Relaxed structures from a DFT study of an O vacancy near the interface of HfO2/SiO2 on Si(001)

They can include metastable forms and reference structures, such as a clean host or a free molecule. Learned potentials proposed many of the starting structures, and made any amorphous part.

A reaction's end (H7Hf33NO129Si122), relaxed in r2SCAN:
292
Lattice="10.8885 0 0 0 10.8885 0 1.0762 -0.3654 37.9438" pbc="T T T"
O 2.844 2.777 0.119
O 8.303 8.158 0.164
Si 9.457 9.304 0.231
Si 4.031 3.894 0.26
Si 1.589 1.772 0.4
Si 1.998 7.084 0.357
Si 4.09 9.428 0.381
Si 7.509 1.835 0.546
Si 7.194 7.008 0.466
Si 9.177 3.619 0.571
Si 0.234 8.188 1.514
Si 2.822 0.093 1.585
Si 5.671 2.823 1.624
Si 8.486 0.061 1.688
Si 3.031 5.506 1.698
Si 5.623 8.239 1.704
Si 0.095 2.812 1.826
Si 8.306 5.427 1.764
Si 4.261 1.426 2.945
Si 1.552 4.208 3.042
Si 9.772 6.841 2.968
Si 1.518 9.579 2.968
Si 7.021 9.621 3.01
Si 6.921 4.152 3.127
Si 4.338 6.857 3.103
Si 9.777 1.345 3.168
Si 2.918 2.788 4.345
Si 8.387 8.216 4.334
Si 5.617 0.078 4.35
Si 8.34 2.758 4.413
Si 0.203 5.542 4.411
Si 2.901 8.243 4.356
Si 0.249 0 4.466
Si 5.644 5.519 4.504
Si 6.963 1.418 5.748
Si 9.721 4.148 5.749
Si 4.268 9.603 5.735
Si 1.594 1.429 5.763
Si 4.241 4.137 5.764
Si 1.553 6.902 5.751
Si 7.045 6.896 5.782
Si 9.716 9.55 5.756
Si 8.341 0.047 7.072
Si 2.937 0.08 7.139
Si 0.204 2.79 7.108
Si 5.621 2.788 7.105
Si 2.9 5.529 7.094
Si 8.386 5.514 7.14
Si 5.636 8.25 7.11
Si 11.074 8.218 7.128
Si 9.689 1.416 8.428
Si 4.296 1.45 8.503
Si 1.563 4.183 8.462
Si 6.973 4.155 8.461
Si 4.258 6.874 8.466
Si 9.743 6.869 8.52
Si 1.538 9.592 8.467
Si 7.003 9.607 8.47
Si 11.027 0.048 9.793
Si 5.676 0.092 9.841
Si 8.332 2.776 9.794
Si 2.949 2.868 9.826
Si 5.613 5.516 9.829
Si 2.894 8.233 9.836
Si 8.338 8.234 9.84
Si 11.118 5.513 9.868
Si 1.532 1.458 11.029
Si 9.688 4.143 11.125
Si 4.299 9.602 11.142
Si 6.982 1.479 11.24
Si 6.982 6.855 11.187
Si 9.668 9.598 11.222
Si 4.308 4.193 11.282
Si 1.568 6.886 11.272
Si 2.92 0.159 12.351
Si 11.049 2.737 12.406
Si 8.287 5.423 12.507
Si 8.335 0.106 12.608
Si 5.61 8.212 12.554
Si 11.02 8.242 12.594
Si 5.718 2.883 12.67
Si 2.993 5.6 12.683
Si 1.492 4.131 13.722
Si 1.569 9.721 13.701
Si 4.219 1.468 13.821
Si 9.748 1.44 13.915
Si 9.607 6.791 13.879
Si 6.768 9.749 13.897
Si 6.96 4.33 14.096
Si 4.282 7.064 14.146
Si 2.584 2.591 15.047
H 7.624 8.916 14.972
Si 0.493 0.285 15.147
Si 8.638 3.072 15.137
Si 10.866 5.237 15.069
Si 3.171 8.913 15.155
Si 4.947 10.58 15.16
O 1.545 1.452 15.61
Si 8.037 7.311 15.596
O 9.794 4.137 15.694
Si 5.724 6.792 16.012
H 0.74 5.917 16.141
O 3.106 3.332 16.398
H 5.363 0.127 16.524
O 8.134 2.229 16.46
O 11.11 10.327 16.54
O 2.403 8.732 16.639
O 5.266 5.442 16.799
O 8.727 7.713 17.033
N 5.445 8.041 17.181
H 6.047 8.837 17.32
Si 1.177 9.406 17.493
H 4.542 8.178 17.615
Si 2.652 3.333 17.949
Si 7.888 2.657 17.996
O 6.505 3.497 18.003
O 1.122 3.899 18.086
O 10.13 5.814 18.095
O 11.105 8.264 18.125
Si 5.374 4.629 18.177
Si 9.767 7.371 18.249
O 2.737 1.838 18.544
O 9.274 3.369 18.508
O 3.874 4.175 18.637
Si 10.562 4.367 18.693
O 1.862 10.246 18.698
O 7.515 1.385 18.906
O 5.982 5.543 19.367
Si 2.072 0.745 19.519
O 9.022 7.652 19.683
O 0.601 1.329 19.915
O 6.735 9.997 19.976
Si 7.584 0.487 20.236
O 10.784 4.591 20.268
O 9.183 0.224 20.455
O 2.947 0.535 20.858
Si 6.425 5.129 20.865
Si 10.435 1.012 21.076
O 7.87 4.472 21.12
Si 9.229 7.936 21.271
Hf 6.044 8.734 21.311
O 5.317 4.093 21.479
O 7.101 1.168 21.614
O 6.427 6.603 21.567
O 10.395 8.912 21.601
O 3.288 5.706 21.678
Hf 9.751 4.413 21.87
O 4.188 8.175 21.875
O 10.053 2.367 21.953
O 9.365 6.531 22.126
O 1.587 7.654 22.147
O 7.891 8.521 22.089
O 2.863 3.099 22.171
Si 3.911 4.311 22.212
O 11.112 0.244 22.336
Si 3.049 7.138 22.375
O 5.45 10.211 22.565
Hf 3.152 0.995 22.776
Hf 0.733 9.191 23.128
O 11.322 4.785 23.173
O 2.627 9.909 23.279
Hf 7.611 6.594 23.377
Hf 6.606 0.812 23.511
O 4.918 1.899 23.56
O 1.618 1.776 23.758
O 6.495 4.961 23.84
O 3.863 4.541 23.87
Hf 10.462 1.493 23.978
O 8.431 1.931 24.015
O 8.887 4.823 23.99
O 3.379 7.161 24.049
O 5.908 7.574 24.07
Hf 4.475 9.155 24.128
Hf 1.865 3.789 24.198
O 11.5 7.788 24.663
O 10.661 10.549 24.735
Hf 10.457 6 24.756
O 8.766 7.428 24.812
O 6.239 10.122 24.887
Hf 7.524 3.56 25.029
Hf 5.06 5.879 24.999
O 3.729 0.302 25.056
O 11.017 3.033 25.271
O 6.592 1.638 25.534
O 1.403 5.442 25.492
Hf 4.555 2.161 25.702
O 2.735 2.974 25.922
O 5.605 3.971 25.95
Hf 2.184 7.284 26.021
O 3.736 8.743 26.028
O 6.723 6.239 26.332
O 3.784 5.992 26.52
O 8.616 9.743 26.526
O 9.814 5.966 26.628
Hf 8.316 7.561 26.8
Hf 10.537 10.383 26.796
Hf 6.836 10.622 26.752
O 1.466 0.742 26.852
O 8.014 3.728 26.918
O 1.301 9.088 26.87
Hf 3.035 10.446 26.9
O 9.933 1.416 27.032
Hf 0.957 2.682 27.175
O 4.7 0.874 27.348
O 6.501 8.798 27.556
Hf 6.528 4.891 27.906
O 9.992 7.928 28.022
O 1.97 6.881 28.079
O 7.273 1.109 28.189
O 10.403 3.881 28.21
O 2.251 3.771 28.331
Hf 8.891 2.462 28.381
O 4.915 3.664 28.482
Hf 3.404 5.444 28.508
O 8.042 6.15 28.559
Hf 9.974 5.825 28.758
O 5.244 6.374 28.857
O 2.79 9.698 28.864
O 10.636 10.31 28.878
Hf 0.856 8.487 28.979
Hf 5.604 1.857 29.205
O 0.936 1.842 29.347
O 7.314 3.443 29.405
Hf 5.77 8.319 29.388
O 5.415 10.477 29.665
O 3.733 1.492 29.897
O 11.086 6.916 30.114
Hf 2.362 2.952 30.21
O 9.291 1.858 30.277
O 2.909 5.097 30.389
O 7.391 8.204 30.36
Hf 3.608 10.35 30.522
Hf 10.909 0.468 30.589
O 9.548 4.65 30.734
O 4.409 8.46 30.888
O 0.941 9.344 30.884
O 5.858 2.484 31.236
Hf 7.936 3.228 31.395
O 1.951 0.846 31.605
O 1.058 3.67 31.66
Si 7.719 8.39 31.931
Si 10.582 4.492 31.956
O 3.507 3.365 32.072
O 7.073 4.913 32.062
Hf 11.173 7.852 32.135
O 9.179 7.823 32.189
O 9.888 0.073 32.28
O 2.4 7.198 32.257
O 7.47 9.934 32.319
Si 4.838 2.584 32.51
Hf 2.521 5.171 32.466
O 7.814 1.69 32.624
O 11.241 5.801 32.622
O 6.504 7.573 32.739
O 3.213 9.826 32.699
Si 8.414 0.231 32.924
O 4.266 1.102 32.886
O 4.725 5.93 32.941
Si 2.751 0.464 32.995
Hf 4.061 7.941 32.954
O 9.75 3.588 33.056
Si 6.376 5.922 33.08
O 5.448 3.31 33.836
O 11.198 8.722 33.914
O 1.924 0.774 34.311
O 2.434 5.2 34.427
O 8.26 0.064 34.549
O 7.187 5.827 34.492
Si 9.974 3.441 34.718
O 3.415 7.617 34.81
O 11.501 2.885 35.049
O 8.776 2.517 35.245
O 9.254 7.472 35.22
O 3.482 2.544 35.311
O 9.635 4.918 35.268
Si 10.749 8.149 35.346
Si 1.95 1.962 35.428
Si 5.109 2.803 35.365
Si 2.435 6.46 35.438
O 6.189 1.573 35.519
Si 8.483 6.066 35.456
Si 7.803 1.246 35.552
O 11.817 6.993 35.722
O 5.434 3.826 36.595
O 10.798 9.245 36.575
O 1.853 1.288 36.897
O 2.86 5.904 36.906
O 7.857 6.015 36.955
O 8.149 0.796 37.054
H 5.809 9.633 37.11
H 10.743 3.672 37.186
O 4.08 7.928 37.852

A reaction's end (H7Hf33NO129Si122), relaxed in HSE06:
292
Lattice="10.8885 0 0 0 10.8885 0 1.0762 -0.3654 37.9438" pbc="T T T"
O 2.861 2.718 0.166
O 8.324 8.108 0.216
Si 4.04 3.841 0.287
Si 9.469 9.258 0.259
Si 1.601 1.72 0.422
Si 2.011 7.048 0.37
Si 4.108 9.387 0.422
Si 7.205 6.968 0.493
Si 7.514 1.79 0.575
Si 9.18 3.566 0.617
Si 0.248 8.141 1.54
Si 2.833 0.047 1.62
Si 8.491 0.009 1.71
Si 5.679 2.774 1.658
Si 3.035 5.457 1.711
Si 5.638 8.19 1.739
Si 8.31 5.38 1.796
Si 0.106 2.756 1.851
Si 4.275 1.373 2.977
Si 9.788 6.789 2.99
Si 1.532 9.526 2.995
Si 7.038 9.567 3.04
Si 1.565 4.155 3.061
Si 4.347 6.798 3.121
Si 9.788 1.288 3.188
Si 6.93 4.101 3.157
Si 5.634 0.021 4.375
Si 2.93 2.737 4.367
Si 8.355 2.702 4.429
Si 0.217 5.484 4.429
Si 2.917 8.185 4.376
Si 8.405 8.16 4.359
Si 5.65 5.467 4.529
Si 0.261 10.833 4.487
Si 1.609 1.371 5.78
Si 6.984 1.36 5.768
Si 4.253 4.08 5.787
Si 9.738 4.087 5.764
Si 1.569 6.842 5.768
Si 7.061 6.835 5.802
Si 4.287 9.54 5.754
Si 9.735 9.493 5.78
Si 2.954 0.017 7.149
Si 8.364 -0.008 7.095
Si 0.217 2.727 7.123
Si 5.639 2.729 7.117
Si 2.912 5.47 7.116
Si 0.205 8.158 7.144
Si 5.661 8.192 7.131
Si 8.4 5.445 7.154
Si 4.319 1.385 8.506
Si 9.716 1.354 8.457
Si 1.57 4.117 8.478
Si 6.999 4.076 8.48
Si 4.287 6.807 8.477
Si 9.752 6.809 8.524
Si 1.565 9.527 8.48
Si 7.029 9.553 8.493
Si 11.053 -0.024 9.812
Si 8.343 2.693 9.83
Si 2.964 2.789 9.823
Si 5.645 5.441 9.835
Si 2.936 8.177 9.839
Si 5.699 0.042 9.854
Si 11.117 5.453 9.87
Si 8.367 8.175 9.857
Si 1.566 1.379 11.045
Si 9.692 4.08 11.142
Si 1.59 6.827 11.235
Si 6.982 6.811 11.191
Si 4.344 9.544 11.152
Si 9.698 9.534 11.25
Si 7.026 1.366 11.297
Si 4.326 4.111 11.265
Si 2.968 0.084 12.372
Si 11.066 2.667 12.386
Si 8.344 5.441 12.513
Si 3.001 5.53 12.613
Si 5.659 8.19 12.575
Si 11.079 8.172 12.582
Si 8.316 -0.062 12.692
Si 5.691 2.762 12.673
Si 1.529 4.059 13.669
Si 1.659 9.612 13.718
Si 4.28 1.314 13.897
Si 9.78 1.339 13.865
Si 9.665 6.797 13.908
Si 7.047 4.177 14.041
Si 4.315 6.937 14.062
Si 6.97 9.422 14.132
Si 2.624 2.529 15.012
Si 10.927 5.194 15.029
Si 0.55 0.227 15.099
Si 8.752 2.965 15.162
Si 3.253 8.781 15.204
Si 5.083 10.395 15.204
Si 6.119 6.01 15.293
Si 8.01 7.626 15.408
O 1.564 1.418 15.564
O 9.871 4.073 15.643
H 0.827 5.837 16.103
O 3.083 3.345 16.339
O 8.254 2.153 16.492
O 11.15 10.314 16.5
H 5.378 -0.066 16.604
O 2.437 8.693 16.671
O 5.455 5.732 16.785
O 8.643 7.852 16.945
Si 1.203 9.421 17.479
O 6.576 3.614 17.729
Si 2.666 3.43 17.898
Si 7.928 2.744 17.965
Si 5.461 4.728 18.05
O 10.094 5.917 17.985
O 1.155 4.04 18.072
Si 9.694 7.474 18.149
O 11.073 8.328 18.097
O 9.299 3.483 18.449
O 3.939 4.299 18.459
H 5.456 8.229 18.465
O 2.741 1.959 18.555
Si 10.568 4.506 18.642
O 1.915 10.316 18.64
O 7.446 1.62 18.99
H 4.104 8.933 19.047
O 6.04 5.525 19.322
H 4.385 7.343 19.319
N 4.83 8.254 19.263
Si 2.084 0.819 19.491
O 8.976 7.729 19.602
O 0.606 1.365 19.884
O 6.717 10.175 19.98
O 10.743 4.735 20.216
Si 7.568 0.631 20.258
O 9.17 0.352 20.386
O 2.952 0.585 20.822
Si 6.394 5.164 20.86
Si 10.426 1.09 21.043
O 7.833 4.519 21.141
Si 9.162 7.996 21.201
Hf 5.934 8.821 21.194
O 5.266 4.138 21.438
O 6.33 6.643 21.534
O 10.332 8.951 21.584
O 7.128 1.271 21.661
O 3.28 5.785 21.675
Hf 9.736 4.497 21.842
O 10.067 2.45 21.916
O 4.165 8.252 22.047
O 7.8 8.552 21.975
O 9.301 6.592 22.059
O 1.567 7.717 22.14
O 2.837 3.162 22.157
Si 3.881 4.371 22.205
O 11.051 0.293 22.306
Si 3.01 7.185 22.43
O 5.345 10.33 22.532
Hf 3.15 1.026 22.762
Hf 0.679 9.244 23.113
O 11.295 4.843 23.158
Hf 7.556 6.658 23.325
O 2.56 9.982 23.284
Hf 6.56 0.86 23.509
O 4.88 1.967 23.569
O 1.598 1.822 23.719
O 6.473 5.016 23.834
Hf 10.442 1.548 23.946
O 3.834 4.599 23.856
O 8.861 4.877 23.946
O 8.418 1.993 24.019
O 3.319 7.178 24.09
O 5.876 7.599 24.105
Hf 4.457 9.194 24.099
Hf 1.839 3.83 24.185
O 11.46 7.833 24.649
Hf 10.419 6.045 24.741
O 10.633 10.608 24.717
O 8.719 7.449 24.787
O 6.24 10.148 24.852
Hf 7.507 3.612 25.015
Hf 5.041 5.911 25.013
O 3.728 0.336 25.054
O 11.005 3.065 25.255
O 6.566 1.673 25.516
O 1.361 5.483 25.48
Hf 4.532 2.195 25.7
O 2.709 3.014 25.901
O 5.586 4.005 25.939
Hf 2.154 7.318 26.012
O 3.699 8.783 26.008
O 6.697 6.262 26.351
O 3.751 6.025 26.526
O 8.608 9.767 26.518
O 9.771 5.998 26.614
Hf 6.826 -0.241 26.726
O 1.455 0.774 26.844
Hf 8.293 7.581 26.787
Hf 10.528 10.429 26.779
O 7.982 3.748 26.916
O 1.274 9.119 26.869
Hf 3.021 10.471 26.896
O 9.931 1.456 27.039
Hf 0.936 2.712 27.163
O 4.686 0.9 27.343
O 6.493 8.835 27.555
Hf 6.509 4.913 27.912
O 9.969 7.93 28.025
O 1.944 6.907 28.077
O 7.255 1.132 28.169
O 10.38 3.909 28.204
O 2.235 3.789 28.328
Hf 8.868 2.489 28.376
O 4.905 3.68 28.483
Hf 3.377 5.472 28.503
O 8.022 6.167 28.564
Hf 9.952 5.855 28.749
O 5.217 6.401 28.857
O 2.774 9.719 28.862
O 10.621 10.328 28.862
Hf 0.829 8.509 28.97
Hf 5.59 1.868 29.2
O 0.923 1.865 29.359
O 7.296 3.453 29.413
Hf 5.764 8.344 29.387
O 5.396 10.493 29.657
O 3.724 1.507 29.902
O 11.062 6.936 30.113
Hf 2.355 2.971 30.206
O 9.264 1.86 30.266
O 2.89 5.104 30.387
O 7.375 8.231 30.373
Hf 3.595 10.367 30.52
Hf 10.89 0.482 30.577
O 9.543 4.635 30.769
O 4.411 8.487 30.896
O 0.912 9.356 30.877
O 5.856 2.479 31.248
Hf 7.927 3.232 31.398
O 1.941 0.844 31.608
O 1.067 3.68 31.674
Si 7.717 8.408 31.938
Si 10.587 4.488 31.98
O 3.516 3.384 32.066
O 7.074 4.911 32.095
Hf 11.165 7.859 32.132
O 9.176 7.844 32.189
O 9.885 0.088 32.276
O 2.404 7.208 32.261
O 7.471 9.948 32.337
Si 4.83 2.587 32.515
Hf 2.521 5.183 32.463
O 7.827 1.704 32.641
O 11.247 5.809 32.617
O 3.208 9.835 32.701
O 6.516 7.583 32.753
Si 8.421 0.244 32.932
O 4.246 1.113 32.888
Si 2.738 0.468 32.996
O 4.739 5.951 32.954
Hf 4.062 7.953 32.956
O 9.789 3.586 33.1
Si 6.387 5.936 33.098
O 5.431 3.293 33.856
O 11.187 8.702 33.931
O 1.921 0.776 34.318
O 2.446 5.21 34.426
O 7.195 5.839 34.513
O 8.278 0.065 34.557
Si 9.995 3.431 34.754
O 3.427 7.625 34.817
O 11.517 2.875 35.107
O 3.492 2.512 35.349
O 8.805 2.498 35.278
O 9.633 4.899 35.31
O 9.268 7.45 35.256
Si 5.115 2.775 35.381
Si 2.455 6.463 35.439
Si 10.76 8.129 35.364
O 6.21 1.559 35.525
Si 1.96 1.938 35.457
Si 8.487 6.052 35.483
Si 7.822 1.236 35.568
O 11.839 6.988 35.738
O 5.438 3.776 36.629
O 10.802 9.209 36.61
O 1.875 1.242 36.918
O 2.88 5.899 36.906
O 7.86 5.998 36.98
O 8.153 0.783 37.074
H 10.736 3.621 37.231
H 5.83 9.595 37.156
O 4.097 7.894 37.9

A reaction's end (H7Hf33NO129Si122), relaxed in HSE06:
292
Lattice="10.8885 0 0 0 10.8885 0 1.0762 -0.3654 37.9438" pbc="T T T"
O 2.83 2.716 0.156
O 8.29 8.108 0.209
Si 4.01 3.835 0.292
Si 9.44 9.253 0.265
Si 1.572 1.717 0.419
Si 1.978 7.039 0.373
Si 4.071 9.382 0.424
Si 7.176 6.964 0.494
Si 7.484 1.786 0.576
Si 9.146 3.563 0.619
Si 0.211 8.13 1.542
Si 2.795 0.041 1.62
Si 8.455 0.003 1.71
Si 5.643 2.762 1.656
Si 2.998 5.449 1.712
Si 5.601 8.181 1.737
Si 0.072 2.747 1.849
Si 8.272 5.375 1.799
Si 4.235 1.368 2.977
Si 9.747 6.784 2.995
Si 1.492 9.519 2.995
Si 6.998 9.562 3.037
Si 1.525 4.148 3.06
Si 4.307 6.791 3.12
Si 9.749 1.281 3.187
Si 6.888 4.092 3.154
Si 5.59 0.013 4.372
Si 2.887 2.728 4.367
Si 8.311 2.693 4.426
Si 0.174 5.475 4.429
Si 2.874 8.175 4.374
Si 8.361 8.155 4.361
Si 5.602 5.452 4.526
Si 0.216 10.822 4.487
Si 4.242 9.531 5.748
Si 1.562 1.363 5.776
Si 6.938 1.352 5.766
Si 4.204 4.071 5.792
Si 9.689 4.079 5.76
Si 1.524 6.835 5.768
Si 7.01 6.825 5.791
Si 9.69 9.487 5.786
Si 2.906 0.005 7.14
Si 8.311 -0.015 7.098
Si 5.591 2.717 7.119
Si 11.053 2.716 7.116
Si 8.348 5.441 7.142
Si 2.857 5.459 7.12
Si 11.048 8.146 7.149
Si 5.605 8.174 7.122
Si 4.267 1.365 8.501
Si 9.661 1.354 8.457
Si 1.506 4.105 8.476
Si 6.946 4.082 8.47
Si 4.224 6.804 8.48
Si 9.698 6.793 8.521
Si 1.52 9.522 8.479
Si 6.979 9.523 8.479
Si 5.639 -0.005 9.833
Si 10.999 -0.034 9.802
Si 8.296 2.714 9.823
Si 2.899 2.768 9.808
Si 5.588 5.442 9.829
Si 11.044 5.431 9.877
Si 2.873 8.168 9.855
Si 8.32 8.161 9.857
Si 1.5 1.368 11.041
Si 6.977 1.341 11.221
Si 4.251 4.104 11.231
Si 9.628 4.08 11.19
Si 1.49 6.825 11.234
Si 6.933 6.799 11.193
Si 4.294 9.52 11.176
Si 9.661 9.52 11.244
Si 2.882 0.055 12.366
Si 11.016 2.648 12.413
Si 8.294 -0.025 12.632
Si 5.596 2.679 12.567
Si 2.905 5.516 12.575
Si 8.268 5.455 12.567
Si 10.981 8.144 12.632
Si 5.65 8.181 12.601
Si 1.445 4.075 13.689
Si 1.617 9.566 13.74
Si 4.183 1.318 13.859
Si 9.768 1.286 13.905
Si 6.962 4 13.934
Si 4.226 6.907 14.002
Si 9.51 6.852 14.029
Si 6.967 9.529 14.082
Si 2.565 2.546 15.018
Si 10.819 5.214 15.032
Si 8.694 2.92 15.149
Si 5.047 10.431 15.139
Si 0.556 0.168 15.169
Si 5.81 5.644 15.152
H 7.11 6.457 15.197
Si 3.287 8.771 15.179
O 1.522 1.419 15.582
O 9.761 4.077 15.629
Si 8.038 8.041 15.687
H 0.75 5.799 16.116
O 3.069 3.337 16.351
H 5.314 0.003 16.532
O 8.171 2.162 16.499
O 11.258 10.254 16.594
O 5.341 5.459 16.706
N 6.564 8.145 16.664
O 2.554 8.668 16.672
O 9.167 8.106 16.916
H 6.552 9.022 17.178
H 6.407 7.405 17.338
Si 1.374 9.383 17.544
Si 2.638 3.412 17.907
O 6.515 3.513 17.928
Si 7.912 2.699 17.999
O 10.12 5.928 18.032
O 1.119 3.996 18.056
Si 5.396 4.655 18.097
Si 9.934 7.526 18.214
O 11.371 8.26 18.295
O 9.272 3.48 18.454
O 3.881 4.269 18.538
O 2.744 1.953 18.567
Si 10.556 4.489 18.643
O 2.075 10.307 18.671
O 7.539 1.484 18.969
O 6.009 5.578 19.28
Si 2.143 0.801 19.509
O 9.11 7.773 19.626
O 0.63 1.284 19.882
O 6.731 10.065 19.972
O 10.763 4.686 20.221
Si 7.604 0.533 20.257
O 9.199 0.252 20.449
Si 6.422 5.194 20.805
O 3.003 0.63 20.859
Si 10.46 1.036 21.051
O 7.857 4.534 21.093
Si 9.248 7.993 21.227
Hf 6.038 8.807 21.31
O 5.302 4.178 21.423
O 6.411 6.666 21.501
O 7.137 1.192 21.645
O 3.279 5.78 21.672
O 10.386 8.962 21.654
Hf 9.751 4.464 21.831
O 10.078 2.411 21.9
O 4.19 8.243 21.867
O 7.894 8.554 22.038
O 9.358 6.574 22.062
O 2.884 3.17 22.178
Si 3.918 4.391 22.197
O 1.595 7.726 22.156
O 11.127 0.296 22.33
Si 3.055 7.211 22.372
O 5.457 10.27 22.583
Hf 3.175 1.058 22.777
Hf 0.746 9.254 23.144
O 11.311 4.815 23.155
Hf 7.618 6.645 23.324
O 2.647 9.978 23.283
Hf 6.62 0.86 23.533
O 4.931 1.949 23.575
O 1.629 1.84 23.735
O 6.505 5.024 23.827
Hf 10.479 1.56 23.946
O 3.877 4.622 23.85
O 8.889 4.879 23.949
O 8.445 2.002 24.008
O 3.389 7.234 24.044
O 5.919 7.625 24.039
Hf 4.482 9.214 24.137
Hf 1.882 3.848 24.184
Hf 10.46 6.047 24.734
O 11.499 7.843 24.669
O 10.674 10.629 24.731
O 8.762 7.451 24.783
O 6.259 10.169 24.9
Hf 7.534 3.623 25.02
Hf 5.078 5.936 24.991
O 3.752 0.346 25.078
O 11.037 3.077 25.261
O 6.61 1.692 25.532
O 1.41 5.499 25.461
Hf 4.571 2.203 25.714
O 2.75 3.023 25.898
O 5.619 4.024 25.932
Hf 2.192 7.331 26.018
O 3.743 8.79 26.033
O 6.728 6.285 26.33
O 3.789 6.04 26.509
O 8.643 9.778 26.523
O 9.817 6.007 26.608
Hf 6.863 -0.231 26.762
Hf 8.333 7.591 26.785
Hf 10.561 10.444 26.791
O 1.489 0.787 26.857
O 8.015 3.768 26.916
O 1.314 9.135 26.877
Hf 3.052 10.485 26.92
O 9.958 1.469 27.049
Hf 0.964 2.723 27.164
O 4.723 0.915 27.355
O 6.536 8.839 27.568
Hf 6.538 4.931 27.898
O 10.005 7.941 28.023
O 1.976 6.914 28.07
O 7.289 1.151 28.19
O 10.413 3.925 28.206
O 2.266 3.794 28.323
Hf 8.9 2.51 28.387
O 4.934 3.694 28.466
Hf 3.408 5.475 28.495
O 8.052 6.186 28.545
Hf 9.983 5.867 28.751
O 5.244 6.41 28.848
O 2.799 9.731 28.882
O 10.648 10.337 28.867
Hf 0.859 8.52 28.98
Hf 5.618 1.893 29.206
O 0.94 1.877 29.358
O 7.319 3.475 29.413
Hf 5.787 8.348 29.393
O 5.429 10.502 29.656
O 3.75 1.523 29.899
O 11.092 6.943 30.112
Hf 2.371 2.98 30.206
O 9.29 1.881 30.273
O 2.917 5.114 30.377
O 7.394 8.22 30.378
Hf 3.635 10.384 30.531
Hf 10.911 0.492 30.585
O 9.558 4.657 30.759
O 4.437 8.499 30.903
O 0.916 9.366 30.886
O 5.869 2.504 31.248
Hf 7.945 3.249 31.404
O 1.958 0.856 31.602
O 1.078 3.697 31.665
Si 7.73 8.41 31.944
Si 10.599 4.504 31.974
O 3.523 3.394 32.063
O 7.084 4.927 32.09
Hf 11.176 7.872 32.144
O 9.188 7.845 32.194
O 9.895 0.1 32.276
O 2.416 7.223 32.258
O 7.485 9.954 32.324
Si 4.84 2.602 32.514
Hf 2.534 5.197 32.459
O 7.832 1.71 32.629
O 11.259 5.82 32.617
O 3.222 9.847 32.702
O 6.525 7.593 32.761
Si 8.428 0.251 32.927
O 4.259 1.122 32.874
O 4.744 5.961 32.946
Si 2.749 0.479 32.994
Hf 4.071 7.963 32.965
O 9.789 3.599 33.085
Si 6.391 5.945 33.097
O 5.431 3.308 33.858
O 11.184 8.716 33.937
O 1.921 0.783 34.308
O 2.452 5.215 34.417
O 8.273 0.071 34.548
O 7.191 5.839 34.512
Si 9.991 3.436 34.745
O 3.428 7.625 34.819
O 11.512 2.881 35.092
O 3.485 2.516 35.337
O 8.797 2.503 35.259
O 9.63 4.904 35.3
O 9.262 7.452 35.251
Si 5.108 2.781 35.382
Si 2.452 6.464 35.439
Si 10.752 8.133 35.368
O 6.203 1.564 35.513
Si 1.953 1.943 35.451
Si 8.482 6.054 35.484
Si 7.815 1.242 35.56
O 11.834 6.99 35.724
O 5.423 3.775 36.634
O 10.789 9.205 36.616
O 1.856 1.244 36.906
O 2.862 5.892 36.904
O 7.848 5.992 36.975
O 8.142 0.788 37.063
H 10.695 3.613 37.228
H 5.791 9.589 37.156
O 4.057 7.891 37.9
